Relaxed structures from a DFT study of an O vacancy holding one H in amorphous InGaZnO4 (cooled at 3 K/ps)

They can include metastable forms and reference structures, such as a clean host or a free molecule. Learned potentials proposed many of the starting structures, and made any amorphous part.

A periodic cell (Ga24HIn24O95Zn24, charge +1), relaxed in HSE06:
168
Lattice="12.8984 0 0 0 12.8984 0 0 0 12.8984" pbc="T T T"
O 1.407 2.927 0.168
Zn 3.265 6.719 0.192
O 9.685 11.956 0.211
O 11.365 1.373 0.389
O 4.559 2.398 0.414
O 7.656 4.337 0.355
Zn 8.042 6.402 0.385
O 12.673 7.094 0.393
Ga 7.861 12.245 0.414
O 11.57 4.032 0.606
Ga 10.943 7.695 0.828
O 5.793 12.212 0.759
O 7.722 1.117 1.007
Zn 5.82 4.996 1.044
O 9.755 6.39 1.088
O 4.849 9.478 1.258
Ga 0.923 12.203 1.327
O 6.484 6.897 1.449
In 12.773 2.406 1.525
In 3.002 3.418 1.488
O 3.967 5.25 1.497
O 7.668 10.677 1.521
Zn 10.64 0.012 1.651
O 2.61 7.733 1.699
O 12.13 11.601 1.7
In 5.647 1.237 1.837
In 8.335 2.898 1.801
O 1.088 5.073 1.813
O 2.446 11.463 1.981
Zn 10.805 5.026 2.119
Zn 3.043 9.603 2.052
Ga 5.93 10.607 2.123
O 10.74 8.899 2.216
O 0.972 0.838 2.423
In 0.688 7.231 2.364
Zn 9.026 9.809 2.445
Zn 3.288 0.171 2.725
O 6.481 3.068 2.708
Zn 3.508 6.509 2.992
O 9.518 3.918 3.091
O 11.73 6.497 3.091
O 10.204 1.149 3.212
O 0.591 9.153 3.245
O 12.292 3.409 3.288
In 11.799 10.385 3.338
O 5.001 11.78 3.331
O 2.263 3.246 3.443
In 6.771 7.517 3.396
Ga 0.892 4.515 3.645
H 4.294 11.19 3.684
O 8.758 8.317 3.818
O 6.234 9.501 3.782
O 9.806 11.139 3.807
O 7.043 0.729 3.861
O 1.783 6.204 4.031
Ga 10.513 7.56 3.975
O 3.348 9.683 4.133
Zn 8.886 0.021 4.223
Zn 0.761 0.279 4.275
Ga 11.09 2.393 4.259
O 4.821 6.931 4.27
O 7.152 5.761 4.444
Ga 6.389 2.485 4.52
O 4.928 3.695 4.797
O 2.631 0.194 4.921
In 3.406 2.248 4.88
In 8.803 4.708 4.942
O 12.816 11.454 4.916
Ga 6.044 12.424 4.916
In 1.482 9.752 4.992
Ga 5.454 5.425 5.117
O 11.092 8.987 5.144
Ga 4.909 9.539 5.081
O 12.399 1.395 5.323
O 10.159 6.288 5.354
In 9.024 9.899 5.403
O 7.61 11.55 5.52
O 0.305 4.785 5.644
O 5.283 1.184 5.66
O 10.428 3.422 5.664
O 7.557 3.168 5.78
Ga 1.405 6.328 5.83
O 4.888 11.308 5.858
O 9.559 0.557 6.111
O 0.732 8.039 6.15
In 11.448 12.499 6.217
Zn 11.38 5.049 6.341
Zn 0.539 2.77 6.413
Ga 3.309 12.092 6.376
O 2.435 2.875 6.562
Zn 9.177 2.322 6.71
O 8.076 8.634 6.734
O 5.182 8.771 6.691
Ga 11.992 8.706 6.764
O 2.204 10.643 6.762
O 2.816 6.101 6.906
Zn 9.126 7.084 6.943
O 5.428 5.525 6.951
O 10.109 10.944 7.07
O 8.566 5.322 7.363
In 8.251 12.217 7.387
Ga 5.246 1.267 7.569
In 6.813 4.169 7.744
O 3.767 0.199 7.844
In 4.355 7.206 7.766
O 10.835 7.746 7.768
Ga 6.669 9.089 7.81
In 3.354 4.215 7.857
O 12.546 2.583 8.121
O 5.083 3.01 8.096
O 12.685 9.775 8.136
O 6.865 0.709 8.169
O 12.107 12.561 8.15
O 8.577 2.893 8.415
O 11.39 5.1 8.376
Ga 1.632 9.894 8.359
O 7.13 10.698 8.545
O 1.503 4.719 8.852
O 5.966 7.865 8.986
O 2.677 8.371 8.969
In 11.029 10.974 9.037
Ga 12.597 1.075 9.166
Ga 12.758 4.058 9.164
Ga 11.385 6.812 9.233
In 9.28 4.714 9.306
O 3.978 5.733 9.43
O 9.071 12.555 9.378
Zn 2.984 12.819 9.584
O 2.295 10.946 9.739
In 8.06 1.457 9.831
In 1.937 6.512 9.76
O 1.33 0.867 9.946
O 7.194 4.934 9.861
O 0.01 7.25 10.089
Ga 8.016 11.135 10.086
O 9.871 6.516 10.199
O 9.414 9.975 10.322
O 11.398 1.371 10.522
In 5.93 6.562 10.571
O 3.333 2.775 10.763
O 12.365 4.159 10.935
In 3.371 9.292 10.876
O 11.912 11.232 10.938
O 6.509 2.206 11.042
O 9.032 3.247 11.001
Zn 9.14 8.111 11.019
O 4.312 0.153 11.093
Zn 3.703 4.589 11.123
O 5.152 10.12 11.349
Zn 1 11.163 11.261
Zn 1.745 1.802 11.537
Ga 4.739 1.908 11.522
Ga 7.144 3.897 11.49
O 7.249 12.028 11.483
O 4.358 7.574 11.722
Zn 12.855 8.332 11.733
In 10.895 2.924 11.836
O 2.15 5.735 11.755
O 7.407 7.608 11.81
Zn 11.921 0.094 11.884
O 5.496 4.905 11.881
O 1.541 9.384 11.872
Ga 5.387 11.802 11.884
Zn 10.444 10.54 12.109
O 10.813 8.654 12.154
O 0.957 12.716 12.461
In 0.381 5.032 12.694
Zn 5.803 8.494 12.818

A periodic cell (Ga24HIn24O95Zn24, charge +1), relaxed in r2SCAN:
168
Lattice="12.8984 0 0 0 12.8984 0 0 0 12.8984" pbc="T T T"
Zn 5.815 8.464 0.021
O 1.333 2.96 0.182
Zn 3.272 6.707 0.209
O 9.725 11.944 0.157
Ga 7.897 12.224 0.32
O 11.343 1.379 0.37
O 7.682 4.352 0.386
Zn 8.036 6.4 0.381
O 12.652 7.127 0.359
O 4.466 2.11 0.645
O 11.513 4.065 0.609
O 5.882 12.285 0.588
Ga 10.918 7.703 0.793
O 7.905 1.081 1.035
Zn 5.854 4.955 1.149
O 9.728 6.415 1.142
O 4.815 9.611 1.203
Ga 0.96 12.276 1.327
In 2.968 3.448 1.446
O 6.459 6.931 1.442
O 7.644 10.661 1.433
O 3.982 5.259 1.519
Zn 10.627 0.017 1.634
In 12.707 2.442 1.555
O 2.645 7.781 1.695
O 12.161 11.638 1.659
In 8.408 2.92 1.83
O 1.053 5.179 1.785
In 5.91 1.123 1.891
O 2.493 11.558 2.009
Zn 3.058 9.662 2.106
Ga 5.9 10.726 2.114
Zn 10.807 5.058 2.16
O 10.736 8.934 2.163
In 0.687 7.302 2.319
O 0.916 0.888 2.448
Zn 9.018 9.83 2.359
O 6.462 3.108 2.644
Zn 3.396 0.15 2.868
Zn 3.49 6.537 3.003
O 11.743 6.528 3.116
O 5.265 12.197 3.118
O 10.253 1.215 3.177
O 9.508 3.981 3.158
O 0.582 9.196 3.234
O 12.236 3.507 3.292
In 11.784 10.415 3.293
O 2.187 3.372 3.375
In 6.768 7.586 3.387
Ga 0.839 4.619 3.617
O 6.186 9.589 3.724
O 9.797 11.188 3.717
O 8.755 8.36 3.773
O 7.184 0.929 3.894
O 1.761 6.289 4.04
Ga 10.503 7.578 3.98
Zn 8.943 0.077 4.198
Zn 0.694 0.222 4.227
O 3.235 9.705 4.162
Ga 11.097 2.441 4.289
O 4.808 7.007 4.268
H 2.759 11.595 4.404
Ga 6.411 2.583 4.534
O 7.149 5.826 4.454
In 3.452 2.262 4.619
O 4.939 3.769 4.774
Ga 6.07 12.506 4.821
O 12.764 11.43 4.934
O 2.517 12.406 4.919
In 8.797 4.768 5.012
Ga 4.853 9.585 5.008
Ga 5.448 5.498 5.117
O 11.061 9.016 5.139
In 1.38 9.684 5.077
O 12.435 1.403 5.3
In 9.005 9.942 5.345
O 10.168 6.34 5.399
O 7.64 11.629 5.429
O 0.308 4.785 5.645
O 5.33 1.204 5.657
O 10.434 3.447 5.709
O 7.546 3.233 5.837
Ga 1.364 6.345 5.839
O 4.96 11.323 5.786
O 9.577 0.613 6.096
O 0.615 8.007 6.207
In 11.443 12.52 6.227
Zn 11.398 5.074 6.349
Zn 0.598 2.771 6.375
O 2.502 2.804 6.399
O 8.025 8.64 6.641
O 5.128 8.801 6.646
Ga 3.404 11.858 6.559
Zn 9.175 2.353 6.749
Ga 11.886 8.733 6.805
O 2.763 6.139 6.938
O 2.267 10.442 6.869
O 5.361 5.517 6.959
Zn 9.082 7.118 6.979
O 10.102 10.95 7.03
In 8.234 12.261 7.333
O 8.54 5.349 7.392
Ga 5.232 1.262 7.545
In 3.369 4.207 7.731
Ga 6.637 9.096 7.745
In 6.777 4.175 7.781
In 4.326 7.244 7.783
O 3.764 0.157 7.862
O 10.733 7.807 7.853
O 12.542 2.586 8.062
O 5.05 2.989 8.129
O 12.15 12.554 8.147
O 6.836 0.696 8.21
O 12.641 9.771 8.178
O 11.407 5.126 8.359
O 8.544 2.872 8.452
Ga 1.58 9.827 8.463
O 7.113 10.71 8.461
O 1.549 4.633 8.849
O 5.991 7.86 8.952
O 2.676 8.347 9.048
In 10.999 11.012 9.04
Ga 12.598 1.096 9.149
Ga 12.763 4.046 9.133
In 9.265 4.692 9.331
Ga 11.368 6.815 9.258
O 9.118 12.528 9.308
O 4.006 5.72 9.449
Zn 2.95 12.838 9.612
In 1.945 6.458 9.757
O 2.274 10.953 9.777
O 1.34 0.943 9.921
In 8.02 1.403 9.893
O 7.163 4.919 9.888
Ga 8.024 11.107 9.997
O 0.021 7.248 10.077
O 9.875 6.471 10.255
O 9.403 9.944 10.292
O 11.383 1.372 10.499
In 5.907 6.566 10.584
O 12.336 4.178 10.904
In 3.388 9.305 10.946
O 3.324 2.746 10.989
O 8.985 3.212 11.029
Zn 9.109 8.093 10.997
O 11.918 11.239 10.95
O 4.298 0.13 11.059
Zn 3.721 4.57 11.118
O 6.474 2.172 11.166
O 5.236 10.104 11.242
Zn 0.996 11.182 11.297
O 7.306 12.115 11.346
Ga 7.116 3.886 11.532
Zn 1.691 1.766 11.597
Ga 4.718 1.827 11.691
Zn 12.864 8.351 11.705
In 10.874 2.929 11.828
O 2.159 5.73 11.767
O 4.381 7.586 11.774
O 7.402 7.597 11.817
Ga 5.44 11.793 11.759
Zn 11.877 0.089 11.883
O 1.534 9.41 11.925
O 5.485 4.881 11.953
O 10.8 8.63 12.096
Zn 10.446 10.503 12.09
O 0.974 12.778 12.448
In 0.349 5.053 12.673

A periodic cell (Ga24HIn24O95Zn24, charge +1), relaxed in HSE06:
168
Lattice="12.8984 0 0 0 12.8984 0 0 0 12.8984" pbc="T T T"
O 1.356 2.968 0.211
Zn 3.197 6.749 0.181
O 9.724 11.948 0.185
Zn 8.033 6.462 0.347
Ga 7.902 12.23 0.342
O 11.359 1.396 0.37
O 7.602 4.403 0.357
O 12.644 7.142 0.358
O 11.528 4.062 0.593
O 5.884 12.289 0.604
O 4.492 2.079 0.659
Ga 10.916 7.726 0.798
Zn 5.777 5.146 0.984
O 7.907 1.095 1.057
O 9.729 6.424 1.076
O 4.805 9.632 1.215
In 3.017 3.407 1.438
O 6.467 7.003 1.415
Ga 0.96 12.287 1.35
O 3.929 5.267 1.464
O 7.638 10.677 1.458
Zn 10.653 0.035 1.635
In 12.713 2.454 1.552
O 2.606 7.793 1.697
O 12.172 11.632 1.679
In 8.293 2.99 1.776
O 0.998 5.218 1.79
In 5.921 1.087 1.923
O 2.481 11.562 2.033
Zn 10.785 5.068 2.114
Zn 3.054 9.666 2.114
Ga 5.899 10.726 2.127
O 10.715 8.956 2.157
In 0.652 7.311 2.326
Zn 8.999 9.842 2.403
O 0.891 0.895 2.464
O 6.434 3.013 2.711
Zn 3.391 0.125 2.939
Zn 3.45 6.522 2.983
O 9.466 3.986 3.067
O 11.691 6.55 3.084
O 5.283 12.2 3.137
O 10.367 1.131 3.256
O 2.227 3.429 3.349
O 12.255 3.485 3.301
O 0.546 9.182 3.268
In 11.769 10.413 3.299
In 6.754 7.58 3.384
Ga 0.84 4.622 3.599
O 6.162 9.571 3.723
O 8.738 8.355 3.789
O 9.794 11.157 3.769
O 7.231 0.87 3.947
O 1.731 6.296 4.036
Ga 10.477 7.574 3.994
Zn 8.988 0.067 4.229
Zn 0.692 0.197 4.237
O 4.812 6.949 4.217
O 3.217 9.7 4.18
Ga 11.181 2.383 4.323
O 7.167 5.829 4.445
H 2.752 11.524 4.418
In 3.464 2.293 4.591
Ga 6.426 2.521 4.577
O 4.97 3.742 4.817
Ga 6.102 12.481 4.847
In 8.809 4.733 4.929
O 2.511 12.349 4.904
Ga 4.843 9.598 5.01
O 12.741 11.414 4.951
Ga 5.469 5.475 5.097
In 1.365 9.68 5.086
O 11.044 8.991 5.163
O 12.485 1.383 5.357
O 10.146 6.301 5.379
In 9.018 9.931 5.388
O 7.637 11.579 5.497
O 0.304 4.789 5.649
O 5.367 1.182 5.675
O 10.434 3.429 5.663
O 7.573 3.244 5.828
Ga 1.357 6.342 5.834
O 4.949 11.321 5.789
O 9.594 0.596 6.144
O 0.62 8.007 6.212
Zn 11.382 5.048 6.348
In 11.452 12.506 6.258
Zn 0.639 2.778 6.403
O 2.537 2.828 6.381
O 5.141 8.793 6.628
Ga 3.397 11.864 6.554
Zn 9.187 2.362 6.743
O 8.041 8.636 6.675
Ga 11.891 8.718 6.814
O 5.375 5.529 6.941
O 2.775 6.146 6.91
O 2.256 10.452 6.868
Zn 9.082 7.092 6.959
O 10.113 10.949 7.068
O 8.547 5.338 7.412
In 8.238 12.26 7.362
Ga 5.235 1.27 7.547
In 3.392 4.229 7.7
Ga 6.636 9.104 7.744
In 6.79 4.188 7.756
In 4.328 7.245 7.754
O 10.752 7.762 7.832
O 3.763 0.166 7.85
O 12.587 2.579 8.085
O 5.067 3.006 8.109
O 6.83 0.694 8.22
O 12.64 9.765 8.181
O 12.151 12.553 8.171
O 11.408 5.095 8.367
O 8.547 2.88 8.451
Ga 1.578 9.83 8.457
O 7.121 10.703 8.487
O 1.56 4.644 8.825
O 5.955 7.878 8.941
O 2.666 8.347 9.031
Ga 12.782 4.046 9.143
In 11.016 11.005 9.052
Ga 12.622 1.09 9.163
Ga 11.37 6.786 9.246
In 9.253 4.7 9.334
O 9.095 12.56 9.335
O 3.993 5.733 9.418
Zn 2.971 12.833 9.612
In 1.937 6.464 9.728
O 2.281 10.948 9.77
O 1.353 0.922 9.947
In 8.011 1.432 9.87
O 7.157 4.932 9.872
Ga 8.037 11.12 10.01
O 0.018 7.239 10.054
O 9.878 6.471 10.242
O 9.426 9.967 10.28
O 11.412 1.388 10.509
In 5.893 6.585 10.554
O 12.364 4.173 10.912
In 3.368 9.298 10.916
O 3.342 2.737 11.03
O 8.997 3.24 11.032
Zn 9.127 8.105 10.979
O 11.924 11.255 10.953
O 4.327 0.126 11.062
Zn 3.685 4.574 11.073
O 6.488 2.183 11.162
O 5.195 10.096 11.288
Zn 1.002 11.185 11.3
O 7.303 12.059 11.387
Ga 7.103 3.907 11.497
Zn 1.71 1.756 11.623
Ga 4.74 1.817 11.707
O 2.131 5.741 11.735
Zn 12.85 8.337 11.69
In 10.889 2.938 11.819
O 4.356 7.588 11.753
O 7.389 7.62 11.767
Ga 5.443 11.783 11.784
Zn 11.9 0.106 11.888
O 5.457 4.906 11.88
O 1.527 9.399 11.888
O 10.793 8.646 12.1
Zn 10.456 10.523 12.094
O 0.985 12.772 12.47
In 0.35 5.062 12.682
Zn 5.781 8.538 12.853
